Relaxed structures from a DFT study of Sn on Si's site at the C core of the basal 30° Shockley partial in SiC (P63mc)

They can include metastable forms and reference structures, such as a clean host or a free molecule. Learned potentials proposed many of the starting structures, and made any amorphous part.

The defect in the dipole's cell (C448Si447Sn, charge -2), relaxed in r2SCAN:
896
Lattice="19.1785 -20.1684 -0.681 18.2296 20.1684 0.7312 0 0 12.3107" pbc="T T T"
Si 11.877 0.227 0.025
Si 20.822 -2.201 0.128
C 15.434 -0.338 0.056
C 17.262 -17.958 0.197
Si 20.825 -17.331 0.202
C 20.902 -5.356 0.239
Si 19.109 -4.731 0.225
C 19.062 -2.837 0.152
C 24.436 -2.801 0.181
Si 15.503 -2.226 0.179
Si 26.21 -2.138 0.195
C 15.547 -15.437 0.288
C 20.878 -15.44 0.254
Si 19.108 -14.809 0.264
C 19.137 -12.914 0.293
C 24.499 -12.927 0.317
Si 15.583 -12.291 0.327
Si 20.922 -12.291 0.294
C 15.593 -10.411 0.326
C 20.931 -10.399 0.304
Si 17.37 -9.776 0.303
Si 22.713 -9.764 0.325
C 17.368 -7.887 0.283
C 22.708 -7.862 0.317
Si 15.587 -7.268 0.297
Si 20.92 -7.246 0.283
C 15.576 -5.39 0.267
Si 13.793 -4.774 0.312
Si 24.475 -4.697 0.276
C 13.772 -2.899 0.269
C 13.803 -12.908 0.367
C 10.256 -10.396 0.434
C 26.286 -10.403 0.385
Si 12.036 -9.779 0.378
C 12.035 -7.904 0.359
Si 10.251 -7.295 0.425
Si 26.285 -7.213 0.392
C 10.248 -5.439 0.434
C 26.282 -5.3 0.358
Si 10.264 -2.341 0.393
Si 28.07 -9.77 0.451
C 28.066 -7.855 0.477
Si 8.482 -4.785 0.517
Si 29.896 -4.7 0.544
C 31.673 -5.351 0.598
C 8.483 -2.912 0.569
C 29.94 -2.802 0.605
C 3.205 -2.847 0.678
Si 4.984 -2.218 0.671
Si 31.753 -2.193 0.692
Si 8.664 0.212 0.696
C 5.014 -0.325 0.77
C 31.877 -0.298 0.84
Si 3.293 0.314 0.79
Si 35.415 0.32 0.845
Si 30.141 0.343 0.912
C 3.407 2.207 0.883
C 8.841 2.106 1.005
C 30.2 2.241 1.027
Si 7.048 2.775 0.951
Si 33.735 2.844 0.965
C 7.086 4.683 1.001
Si 5.302 5.334 0.97
Si 7.111 7.856 1.043
Si 28.479 2.971 1.143
Si 10.696 5.289 1.119
Si 32.014 5.373 1.072
C 10.689 7.213 1.121
C 12.501 4.687 1.238
C 28.489 4.825 1.165
Si 26.708 5.42 1.241
C 26.706 7.295 1.234
Si 12.471 7.85 1.201
Si 28.486 7.904 1.176
C 12.463 9.755 1.214
Si 24.926 10.399 1.235
C 24.927 12.276 1.236
Si 12.472 12.921 1.249
C 25.001 2.252 1.314
Si 12.528 2.78 1.32
C 17.866 4.724 1.35
C 23.183 4.752 1.32
Si 16.073 5.343 1.316
Si 21.403 5.372 1.339
C 16.052 7.244 1.277
C 21.383 7.264 1.308
Si 17.826 7.873 1.301
Si 23.152 7.897 1.285
C 17.818 9.764 1.292
C 23.148 9.774 1.27
Si 14.248 10.388 1.26
Si 19.596 10.398 1.295
C 14.253 12.291 1.283
C 19.603 12.291 1.306
Si 17.828 12.914 1.313
Si 23.159 12.91 1.28
C 17.851 14.804 1.347
C 23.169 14.788 1.315
Si 16.081 15.437 1.344
Si 21.409 15.431 1.348
Si 25.076 0.352 1.435
C 14.353 2.185 1.397
C 19.711 2.214 1.42
Si 17.916 2.832 1.415
Si 23.225 2.864 1.368
C 16.127 17.333 1.406
Si 17.919 17.963 1.427
C 23.35 -0.298 1.522
Si 19.811 0.318 1.528
C 17.991 19.858 1.507
C 12.743 -0.364 1.625
C 18.069 -0.324 1.565
Si 14.482 0.283 1.555
C 19.921 -17.959 1.728
Si 18.161 -17.33 1.744
C 16.403 -2.851 1.725
C 21.738 -2.825 1.689
Si 18.153 -2.212 1.678
Si 23.504 -2.183 1.685
C 18.209 -15.44 1.797
Si 16.442 -14.807 1.827
Si 21.788 -14.815 1.802
C 21.814 -12.915 1.831
Si 18.249 -12.292 1.837
C 18.259 -10.405 1.841
Si 20.038 -9.769 1.839
C 14.702 -7.894 1.846
C 20.033 -7.874 1.824
Si 18.249 -7.255 1.815
C 18.231 -5.369 1.777
C 23.585 -5.336 1.817
Si 16.443 -4.742 1.789
Si 21.785 -4.72 1.772
C 27.208 -2.722 1.815
Si 12.847 -2.248 1.786
C 16.468 -12.916 1.857
Si 12.922 -12.276 1.917
Si 23.605 -12.297 1.853
C 12.928 -10.403 1.91
C 23.609 -10.397 1.87
Si 14.704 -9.777 1.868
Si 25.393 -9.762 1.914
C 25.388 -7.848 1.92
Si 12.92 -7.278 1.885
Si 23.599 -7.232 1.86
C 12.913 -5.411 1.867
Si 11.137 -4.785 1.944
Si 27.192 -4.655 1.903
C 11.121 -2.921 1.94
Si 9.364 -9.772 1.983
C 9.362 -7.9 1.976
Si 7.591 -7.27 2.035
Si 28.965 -7.225 2.034
C 7.596 -5.402 2.063
C 28.976 -5.318 2.051
Si 5.838 -4.746 2.119
Si 7.644 -2.238 2.146
Si 29.052 -2.161 2.145
Si 32.581 -4.724 2.162
C 5.858 -2.861 2.18
C 32.63 -2.826 2.231
Si 2.346 -2.208 2.232
C 7.691 -0.358 2.228
Si 34.429 -2.202 2.272
C 2.405 -0.313 2.316
Si 0.659 0.318 2.33
Si 5.969 0.289 2.295
Si 27.636 0.55 2.347
C 34.514 -0.307 2.372
Si 32.759 0.328 2.406
Si 4.337 2.822 2.438
C 29.274 -0.294 2.456
C 6.104 2.182 2.455
C 32.84 2.218 2.499
C 4.385 4.717 2.493
Si 9.796 2.707 2.616
Si 31.09 2.86 2.568
C 9.793 4.645 2.623
C 31.122 4.748 2.617
Si 8.004 5.301 2.562
C 8.006 7.221 2.586
C 27.62 2.368 2.706
Si 29.368 5.418 2.696
C 29.375 7.293 2.707
Si 9.792 7.845 2.652
C 9.786 9.756 2.678
Si 11.568 10.391 2.744
Si 25.852 2.918 2.824
C 25.827 4.79 2.798
Si 13.389 5.322 2.787
Si 24.053 5.397 2.844
C 13.374 7.231 2.754
C 18.721 7.254 2.846
C 24.042 7.281 2.822
Si 15.152 7.862 2.805
Si 20.492 7.884 2.845
Si 25.816 7.905 2.78
C 15.143 9.758 2.805
C 20.486 9.77 2.832
C 25.815 9.775 2.765
Si 16.924 10.392 2.829
Si 22.262 10.404 2.815
C 11.569 12.301 2.772
C 16.931 12.29 2.846
C 22.267 12.29 2.821
Si 15.153 12.914 2.833
Si 20.496 12.916 2.847
C 11.636 2.159 2.855
C 22.361 2.229 2.926
Si 15.234 2.814 2.932
Si 20.578 2.846 2.945
C 15.191 4.711 2.855
C 20.529 4.735 2.888
Si 18.744 5.358 2.882
C 15.177 14.807 2.866
C 20.515 14.801 2.882
Si 18.75 15.436 2.896
C 26.057 -0.248 2.989
Si 22.452 0.334 3.04
C 17.042 2.203 2.963
C 18.79 17.329 2.956
C 15.403 -0.337 3.118
C 20.713 -0.313 3.083
Si 11.796 0.252 3.128
Si 17.147 0.305 3.079
C 19.062 -2.838 3.229
Si 15.488 -2.224 3.25
Si 20.82 -2.201 3.206
C 17.263 -17.958 3.274
Si 20.832 -17.335 3.278
C 20.881 -15.443 3.33
Si 19.11 -14.811 3.34
C 15.566 -5.381 3.343
C 20.901 -5.356 3.318
Si 19.108 -4.731 3.303
C 13.744 -2.87 3.329
C 24.452 -2.788 3.258
Si 26.238 -2.118 3.279
C 10.212 -0.477 3.336
C 15.548 -15.436 3.365
C 13.804 -12.907 3.444
C 19.138 -12.916 3.37
C 24.497 -12.924 3.394
Si 15.583 -12.289 3.404
Si 20.923 -12.292 3.371
C 15.592 -10.408 3.403
C 20.931 -10.4 3.381
Si 17.368 -9.773 3.38
Si 22.713 -9.765 3.401
C 12.032 -7.897 3.436
C 17.364 -7.883 3.36
C 22.707 -7.863 3.394
Si 15.581 -7.261 3.375
Si 20.92 -7.246 3.361
C 26.285 -5.299 3.434
Si 13.78 -4.754 3.383
Si 24.481 -4.691 3.353
C 10.256 -10.392 3.511
C 26.286 -10.402 3.462
Si 12.035 -9.773 3.456
Si 28.07 -9.769 3.527
Si 10.255 -7.27 3.499
Si 26.286 -7.212 3.468
C 10.255 -5.403 3.508
Si 10.241 -2.251 3.5
C 28.067 -7.855 3.554
Si 8.485 -4.766 3.596
Si 29.894 -4.701 3.627
C 31.672 -5.351 3.677
C 8.482 -2.902 3.655
C 29.935 -2.804 3.695
Si 5.008 -2.216 3.743
C 3.219 -2.843 3.754
Si 31.747 -2.189 3.777
C 5.073 -0.324 3.832
Si 8.666 0.241 3.796
C 31.857 -0.295 3.937
Si 3.328 0.311 3.86
Si 35.418 0.32 3.923
Si 30.1 0.351 4.007
C 3.418 2.203 3.958
Si 7.048 2.787 4.027
Si 33.736 2.845 4.042
Si 5.301 5.337 4.047
C 8.825 2.135 4.086
C 30.202 2.239 4.111
C 7.08 4.692 4.078
Si 32.015 5.373 4.149
Si 7.111 7.857 4.119
Si 28.473 2.927 4.23
C 28.484 4.801 4.246
Si 10.696 5.289 4.194
C 10.689 7.214 4.199
C 12.502 4.691 4.319
Si 26.711 5.415 4.319
C 26.708 7.293 4.312
Si 12.471 7.851 4.277
Si 28.485 7.908 4.254
C 12.463 9.756 4.29
C 23.15 9.776 4.348
Si 14.247 10.388 4.338
Si 24.927 10.404 4.312
C 24.93 12.283 4.312
Si 12.472 12.921 4.326
C 25 2.261 4.388
Si 12.53 2.784 4.398
Si 23.225 2.865 4.443
C 17.866 4.724 4.427
C 23.182 4.753 4.397
Si 16.073 5.344 4.394
Si 21.403 5.372 4.416
C 16.052 7.245 4.355
C 21.384 7.264 4.386
Si 17.826 7.873 4.378
Si 23.153 7.898 4.363
C 17.818 9.764 4.37
Si 19.596 10.398 4.373
C 14.252 12.291 4.361
C 19.602 12.291 4.384
Si 17.828 12.914 4.391
Si 23.161 12.914 4.357
C 17.851 14.804 4.424
C 23.176 14.794 4.391
Si 16.081 15.437 4.421
Si 21.414 15.434 4.425
Si 25.115 0.369 4.496
C 14.357 2.19 4.478
C 19.711 2.214 4.498
Si 17.916 2.832 4.493
C 16.129 17.332 4.483
Si 17.92 17.963 4.504
C 18.067 -0.324 4.632
C 23.369 -0.29 4.582
Si 14.489 0.288 4.641
Si 19.808 0.318 4.6
C 17.993 19.858 4.586
C 12.767 -0.354 4.686
C 19.925 -17.96 4.804
Si 18.163 -17.331 4.821
Si 21.787 -4.718 4.848
C 16.399 -2.851 4.794
C 21.741 -2.822 4.764
Si 18.15 -2.212 4.751
Si 23.509 -2.175 4.757
C 18.21 -15.441 4.874
Si 16.443 -14.807 4.904
Si 21.788 -14.815 4.879
C 16.468 -12.915 4.934
C 21.814 -12.915 4.908
Si 18.25 -12.292 4.914
Si 23.604 -12.294 4.93
C 18.259 -10.405 4.918
C 23.608 -10.395 4.947
Si 14.703 -9.773 4.945
Si 20.038 -9.77 4.916
C 14.699 -7.89 4.923
C 20.032 -7.874 4.901
Si 18.247 -7.254 4.892
Si 23.599 -7.231 4.936
C 12.907 -5.401 4.941
C 18.229 -5.369 4.853
C 23.586 -5.335 4.891
Si 16.44 -4.741 4.864
C 27.199 -2.732 4.896
Si 12.842 -2.233 4.868
Si 12.922 -12.274 4.993
C 12.927 -10.4 4.987
Si 25.393 -9.76 4.99
C 9.366 -7.888 5.05
C 25.389 -7.846 4.997
Si 12.917 -7.27 4.96
Si 11.133 -4.756 5.036
Si 27.19 -4.659 4.981
Si 9.366 -9.765 5.059
Si 7.593 -7.265 5.112
Si 28.965 -7.227 5.112
C 7.6 -5.396 5.142
C 28.974 -5.322 5.13
C 11.107 -2.891 5.055
Si 5.843 -4.742 5.199
Si 32.583 -4.725 5.239
Si 7.654 -2.228 5.229
Si 29.022 -2.149 5.224
C 5.867 -2.857 5.263
C 32.634 -2.829 5.306
Si 2.354 -2.207 5.306
Si 34.432 -2.202 5.348
C 7.72 -0.343 5.339
C 2.424 -0.313 5.386
C 34.521 -0.308 5.447
Si 0.669 0.317 5.404
Si 5.994 0.294 5.386
C 29.161 -0.264 5.517
Si 32.771 0.329 5.475
C 6.104 2.189 5.533
Si 4.338 2.823 5.515
C 32.844 2.219 5.576
Si 31.094 2.862 5.642
C 4.383 4.719 5.569
Si 7.999 5.307 5.64
Si 9.785 2.719 5.691
C 9.79 4.654 5.703
C 31.123 4.749 5.693
C 8.004 7.226 5.665
Si 9.791 7.848 5.728
C 27.591 2.372 5.779
Si 29.369 5.421 5.765
C 13.375 7.239 5.829
C 29.376 7.294 5.78
C 9.785 9.759 5.756
C 25.817 9.779 5.841
Si 11.568 10.391 5.821
C 11.569 12.301 5.85
C 11.628 2.152 5.926
Si 25.837 2.928 5.899
C 15.19 4.714 5.934
C 25.821 4.797 5.877
Si 13.391 5.334 5.861
Si 24.05 5.401 5.921
C 18.721 7.254 5.924
C 24.042 7.284 5.899
Si 15.153 7.865 5.882
Si 20.493 7.884 5.922
Si 25.817 7.906 5.856
C 15.144 9.76 5.882
C 20.486 9.77 5.909
Si 16.925 10.393 5.907
Si 22.263 10.405 5.892
C 16.931 12.29 5.923
C 22.268 12.292 5.897
Si 15.153 12.913 5.91
Si 20.497 12.917 5.924
C 15.178 14.806 5.943
C 25.95 -0.285 6.045
C 17.045 2.205 6.042
C 22.364 2.229 6.003
Si 15.234 2.817 6.011
Si 20.58 2.845 6.022
C 20.529 4.735 5.966
Si 18.744 5.358 5.96
C 20.517 14.803 5.958
Si 18.751 15.437 5.973
C 18.794 17.331 6.032
Si 22.461 0.335 6.109
Si 27.59 0.554 6.142
C 15.441 -0.337 6.183
C 20.716 -0.313 6.157
Si 11.816 0.24 6.195
Si 17.166 0.307 6.151
C 19.061 -2.837 6.304
C 24.436 -2.801 6.337
Si 15.495 -2.226 6.324
Si 20.821 -2.2 6.281
C 17.263 -17.958 6.351
Si 20.833 -17.335 6.356
C 15.548 -15.437 6.443
C 20.881 -15.442 6.408
Si 19.11 -14.811 6.418
C 19.138 -12.915 6.448
Si 20.923 -12.291 6.448
C 17.365 -7.885 6.437
Si 20.92 -7.245 6.437
C 15.571 -5.388 6.42
C 20.902 -5.355 6.394
Si 19.108 -4.73 6.379
Si 24.475 -4.697 6.431
C 13.759 -2.895 6.393
Si 26.21 -2.138 6.35
C 13.804 -12.907 6.521
C 24.494 -12.92 6.472
Si 15.583 -12.289 6.481
C 15.592 -10.407 6.479
C 20.931 -10.399 6.458
C 26.285 -10.398 6.539
Si 12.035 -9.771 6.533
Si 17.369 -9.774 6.457
Si 22.713 -9.763 6.479
C 12.033 -7.894 6.513
C 22.708 -7.861 6.472
Si 15.584 -7.264 6.452
Si 26.285 -7.212 6.547
C 26.282 -5.299 6.513
Si 13.787 -4.765 6.453
C 10.257 -10.393 6.586
Si 28.07 -9.768 6.605
C 28.067 -7.854 6.632
Si 10.256 -7.268 6.578
C 10.257 -5.399 6.594
Si 8.488 -4.764 6.677
Si 29.895 -4.7 6.7
C 8.489 -2.894 6.745
Si 10.253 -2.242 6.66
C 31.672 -5.351 6.754
C 3.22 -2.842 6.832
C 29.939 -2.802 6.76
Si 5.008 -2.216 6.82
Si 31.752 -2.193 6.848
C 10.284 -0.438 6.839
C 5.08 -0.323 6.914
Si 3.331 0.311 6.939
Si 8.661 0.264 6.92
C 31.876 -0.299 6.995
Si 35.416 0.32 6.999
C 3.419 2.204 7.036
Si 30.14 0.343 7.068
Si 7.035 2.801 7.104
Si 33.736 2.844 7.12
Si 5.295 5.343 7.123
C 8.808 2.16 7.168
C 30.2 2.241 7.182
C 7.072 4.703 7.157
Si 32.015 5.373 7.227
Si 7.106 7.864 7.196
Si 28.478 2.971 7.298
C 28.489 4.825 7.32
Si 10.689 5.302 7.271
C 10.687 7.222 7.277
Si 28.486 7.906 7.33
C 12.501 4.71 7.387
Si 26.708 5.421 7.396
C 16.052 7.246 7.433
C 26.707 7.296 7.389
Si 12.471 7.853 7.355
Si 23.153 7.898 7.44
C 12.464 9.757 7.369
C 17.818 9.765 7.448
C 23.149 9.776 7.425
Si 14.248 10.389 7.416
Si 19.596 10.399 7.45
Si 24.927 10.402 7.387
C 14.253 12.291 7.439
C 24.928 12.28 7.385
Si 12.472 12.922 7.404
Si 23.161 12.914 7.432
C 25 2.252 7.469
Si 12.518 2.812 7.458
Si 23.224 2.864 7.523
C 17.866 4.725 7.505
C 23.183 4.752 7.475
Si 16.073 5.345 7.472
Si 21.403 5.372 7.494
C 21.384 7.264 7.463
Si 17.826 7.874 7.456
C 19.603 12.292 7.461
Si 17.828 12.915 7.468
C 17.851 14.804 7.501
C 23.175 14.794 7.466
Si 16.081 15.437 7.498
Si 21.414 15.435 7.502
C 12.882 -0.429 7.646
Si 25.075 0.352 7.59
C 14.35 2.189 7.555
C 19.712 2.215 7.575
Si 17.918 2.833 7.571
C 16.129 17.333 7.561
Si 17.92 17.963 7.58
C 18.069 -0.323 7.714
C 23.348 -0.298 7.677
Si 14.538 0.283 7.701
Si 19.811 0.318 7.68
C 17.994 19.858 7.659
C 21.736 -2.824 7.844
Si 18.153 -2.211 7.829
Si 23.503 -2.183 7.84
C 19.924 -17.959 7.881
Si 18.163 -17.33 7.898
C 18.231 -5.369 7.93
Si 16.443 -4.742 7.941
Si 21.784 -4.719 7.927
C 16.403 -2.852 7.872
Si 12.877 -2.265 7.933
C 18.21 -15.441 7.952
Si 16.443 -14.807 7.981
Si 21.786 -14.814 7.957
C 16.468 -12.916 8.011
C 21.813 -12.914 7.987
Si 18.25 -12.292 7.991
Si 23.602 -12.293 8.009
C 18.26 -10.405 7.995
C 23.608 -10.394 8.025
Si 14.704 -9.776 8.023
Si 20.038 -9.769 7.994
C 14.702 -7.893 8.002
C 20.033 -7.874 7.978
Si 12.92 -7.274 8.04
Si 18.249 -7.255 7.969
Si 23.598 -7.231 8.016
C 12.914 -5.404 8.022
C 23.585 -5.335 7.973
C 27.208 -2.722 7.97
Si 12.922 -12.276 8.071
C 12.928 -10.402 8.063
Si 9.365 -9.772 8.133
Si 25.393 -9.76 8.07
C 9.363 -7.9 8.121
C 25.388 -7.847 8.075
Si 11.137 -4.775 8.129
Si 27.192 -4.655 8.059
Si 7.589 -7.275 8.184
Si 28.965 -7.225 8.189
C 7.592 -5.409 8.213
C 28.976 -5.318 8.207
C 11.118 -2.899 8.185
Si 5.838 -4.747 8.276
Si 32.581 -4.724 8.317
C 5.858 -2.859 8.343
Si 7.644 -2.247 8.313
Si 29.051 -2.161 8.3
C 32.63 -2.826 8.386
Si 2.349 -2.208 8.382
Si 34.429 -2.202 8.426
C 7.723 -0.355 8.445
C 2.414 -0.313 8.457
C 34.514 -0.307 8.526
Si 0.664 0.318 8.478
Si 5.981 0.292 8.477
Si 27.636 0.55 8.503
C 29.273 -0.295 8.612
Si 32.759 0.328 8.561
C 6.101 2.187 8.614
Si 4.333 2.824 8.595
C 4.382 4.72 8.649
C 32.84 2.218 8.654
Si 31.09 2.86 8.723
Si 7.985 5.327 8.718
C 7.997 7.238 8.742
Si 9.744 2.777 8.765
C 9.765 4.689 8.782
C 31.122 4.748 8.771
Si 9.789 7.851 8.808
C 9.785 9.76 8.834
C 27.62 2.368 8.861
Si 13.39 5.33 8.942
Si 29.368 5.418 8.851
C 13.374 7.237 8.91
C 29.375 7.293 8.861
Si 25.816 7.905 8.934
C 25.815 9.776 8.918
Si 11.568 10.392 8.899
C 11.569 12.302 8.928
C 11.573 2.316 8.987
Si 25.852 2.918 8.979
C 15.19 4.713 9.012
C 20.529 4.735 9.043
C 25.827 4.79 8.953
Si 18.743 5.358 9.038
Si 24.053 5.397 8.999
C 18.721 7.255 9.001
C 24.042 7.281 8.977
Si 15.152 7.864 8.961
Si 20.492 7.884 9
C 15.144 9.76 8.96
C 20.486 9.77 8.987
Si 16.925 10.393 8.984
Si 22.262 10.404 8.969
C 16.931 12.291 9.001
C 22.267 12.291 8.974
Si 15.153 12.914 8.988
Si 20.497 12.916 9.001
C 15.177 14.807 9.021
C 20.516 14.802 9.034
Si 18.75 15.436 9.05
C 26.057 -0.248 9.144
C 17.044 2.205 9.119
C 22.361 2.229 9.081
Si 15.233 2.814 9.086
Si 20.578 2.846 9.101
C 18.791 17.33 9.108
C 20.71 -0.313 9.239
Sn 11.608 0.186 9.223
Si 17.164 0.307 9.238
Si 22.45 0.334 9.196
C 15.435 -0.338 9.275
C 17.263 -17.958 9.428
Si 20.827 -17.332 9.434
C 19.06 -2.837 9.384
C 24.452 -2.788 9.413
Si 15.504 -2.226 9.405
Si 20.818 -2.201 9.361
Si 26.237 -2.119 9.434
C 15.548 -15.436 9.52
C 20.879 -15.44 9.487
Si 19.109 -14.81 9.496
C 19.137 -12.915 9.526
Si 20.922 -12.291 9.527
C 20.931 -10.399 9.536
Si 17.37 -9.775 9.535
C 17.368 -7.886 9.515
Si 15.587 -7.267 9.53
Si 20.92 -7.246 9.516
C 15.576 -5.388 9.498
C 20.901 -5.356 9.473
Si 13.794 -4.768 9.537
Si 19.108 -4.731 9.458
Si 24.481 -4.691 9.509
C 13.771 -2.887 9.483
C 13.804 -12.908 9.599
C 24.494 -12.92 9.55
Si 15.583 -12.291 9.558
C 15.594 -10.411 9.556
C 26.285 -10.399 9.619
Si 12.036 -9.778 9.61
Si 22.713 -9.764 9.558
C 12.035 -7.904 9.591
C 22.707 -7.863 9.55
Si 26.285 -7.212 9.624
C 26.284 -5.299 9.589
C 10.255 -10.395 9.664
Si 28.07 -9.768 9.684
C 28.067 -7.854 9.71
Si 10.251 -7.294 9.651
C 10.245 -5.438 9.666
C 31.672 -5.351 9.832
Si 8.468 -4.807 9.755
Si 29.894 -4.701 9.782
C 8.445 -2.951 9.827
Si 10.204 -2.371 9.812
C 3.209 -2.845 9.908
C 29.935 -2.804 9.85
Si 4.991 -2.218 9.899
Si 31.747 -2.189 9.932
C 5.043 -0.324 9.986
Si 3.308 0.313 10.011
C 31.857 -0.295 10.092
Si 8.522 0.245 10.069
Si 35.417 0.32 10.075
C 3.411 2.206 10.114
Si 30.101 0.351 10.162
C 8.802 2.136 10.246
Si 7.025 2.8 10.189
Si 33.736 2.845 10.196
C 7.072 4.7 10.236
Si 5.293 5.343 10.204
C 30.203 2.239 10.266
Si 32.015 5.373 10.304
Si 7.107 7.863 10.277
Si 28.473 2.927 10.385
C 28.484 4.801 10.401
Si 10.692 5.301 10.351
C 10.688 7.22 10.356
Si 12.471 7.852 10.434
Si 28.485 7.906 10.408
C 12.464 9.757 10.447
C 10.05 -0.623 10.487
C 25 2.261 10.543
Si 12.522 2.804 10.547
C 12.503 4.705 10.478
Si 16.073 5.344 10.55
Si 26.71 5.415 10.474
C 16.052 7.245 10.511
C 21.383 7.264 10.541
C 26.708 7.292 10.467
Si 17.826 7.873 10.534
Si 23.152 7.897 10.518
C 17.818 9.764 10.525
C 23.149 9.775 10.502
Si 14.248 10.389 10.493
Si 19.596 10.398 10.528
Si 24.926 10.4 10.465
C 14.253 12.291 10.516
C 19.603 12.291 10.538
C 24.928 12.278 10.464
Si 12.472 12.922 10.482
Si 17.828 12.914 10.545
Si 23.16 12.911 10.51
C 23.171 14.79 10.543
C 14.347 2.181 10.625
Si 17.917 2.832 10.649
Si 23.225 2.865 10.599
C 17.866 4.725 10.583
C 23.182 4.753 10.552
Si 21.403 5.372 10.571
C 17.851 14.804 10.578
Si 16.081 15.437 10.576
Si 21.41 15.432 10.579
C 16.128 17.332 10.637
C 23.368 -0.29 10.738
Si 25.115 0.369 10.651
C 19.711 2.215 10.654
Si 17.919 17.963 10.657
C 17.993 19.858 10.735
C 18.067 -0.323 10.798
Si 14.521 0.272 10.796
Si 19.809 0.318 10.761
C 21.74 -2.822 10.919
Si 18.154 -2.212 10.91
Si 23.508 -2.175 10.913
C 12.873 -0.439 10.945
C 19.92 -17.959 10.96
Si 18.16 -17.33 10.977
C 18.209 -15.44 11.03
Si 21.784 -14.811 11.036
Si 18.249 -7.256 11.048
C 18.232 -5.37 11.009
C 23.586 -5.335 11.047
Si 16.444 -4.743 11.021
Si 21.786 -4.718 11.004
C 16.404 -2.852 10.956
Si 12.886 -2.289 11.043
Si 16.442 -14.807 11.06
C 16.467 -12.916 11.09
C 21.812 -12.913 11.065
Si 12.923 -12.277 11.148
Si 18.249 -12.292 11.07
Si 23.603 -12.295 11.088
C 12.929 -10.404 11.142
C 18.26 -10.406 11.073
C 23.608 -10.396 11.104
Si 14.708 -9.782 11.101
Si 20.038 -9.77 11.072
Si 25.393 -9.76 11.148
C 14.71 -7.904 11.079
C 20.033 -7.875 11.057
Si 12.932 -7.294 11.117
Si 23.599 -7.231 11.092
C 12.936 -5.436 11.1
Si 27.19 -4.659 11.137
C 27.199 -2.732 11.051
Si 9.364 -9.776 11.214
C 9.361 -7.905 11.204
C 25.389 -7.846 11.153
Si 11.156 -4.854 11.192
C 11.172 -3.036 11.217
Si 7.587 -7.281 11.269
Si 28.965 -7.227 11.267
C 7.586 -5.416 11.302
C 28.974 -5.322 11.286
Si 5.829 -4.754 11.356
Si 32.583 -4.725 11.394
C 5.832 -2.871 11.422
Si 7.599 -2.248 11.39
Si 29.022 -2.149 11.379
C 32.635 -2.829 11.461
Si 2.344 -2.208 11.462
Si 34.432 -2.202 11.503
C 7.571 -0.357 11.537
C 2.406 -0.312 11.539
C 34.523 -0.307 11.601
Si 0.658 0.318 11.557
Si 5.899 0.301 11.567
Si 32.771 0.329 11.63
C 29.162 -0.264 11.673
C 6.084 2.192 11.694
C 32.844 2.219 11.731
Si 4.324 2.831 11.676
C 4.379 4.723 11.727
Si 9.791 2.716 11.846
Si 31.094 2.862 11.797
C 31.124 4.749 11.848
Si 8.001 5.304 11.796
C 8.005 7.223 11.819
C 27.591 2.372 11.934
C 9.793 4.647 11.857
Si 29.369 5.42 11.92
C 29.375 7.294 11.936
Si 9.791 7.848 11.886
C 9.785 9.758 11.912
C 25.821 4.796 12.033
Si 13.392 5.33 12.023
C 13.376 7.236 11.989
Si 15.153 7.864 12.039
Si 25.815 7.903 12.012
C 15.144 9.76 12.038
C 25.813 9.774 11.997
Si 11.568 10.391 11.977
Si 22.262 10.403 12.047
C 11.569 12.301 12.006
C 10.22 -0.548 12.116
C 11.636 2.137 12.077
Si 25.837 2.928 12.054
C 15.19 4.71 12.089
C 20.53 4.735 12.121
Si 18.744 5.358 12.115
Si 24.049 5.4 12.076
C 18.721 7.254 12.079
C 24.04 7.282 12.055
Si 20.492 7.883 12.078
C 20.486 9.769 12.065
Si 16.925 10.393 12.062
C 16.932 12.29 12.079
C 22.267 12.29 12.053
Si 15.153 12.913 12.066
Si 20.496 12.915 12.079
C 15.178 14.806 12.099
C 20.514 14.8 12.113
Si 18.749 15.436 12.128
C 25.951 -0.285 12.2
C 17.042 2.204 12.196
C 22.364 2.229 12.159
Si 15.231 2.812 12.161
Si 20.58 2.845 12.178
C 18.788 17.329 12.187
C 20.717 -0.313 12.315
Si 17.161 0.306 12.322
Si 22.462 0.334 12.265
Si 27.591 0.554 12.297
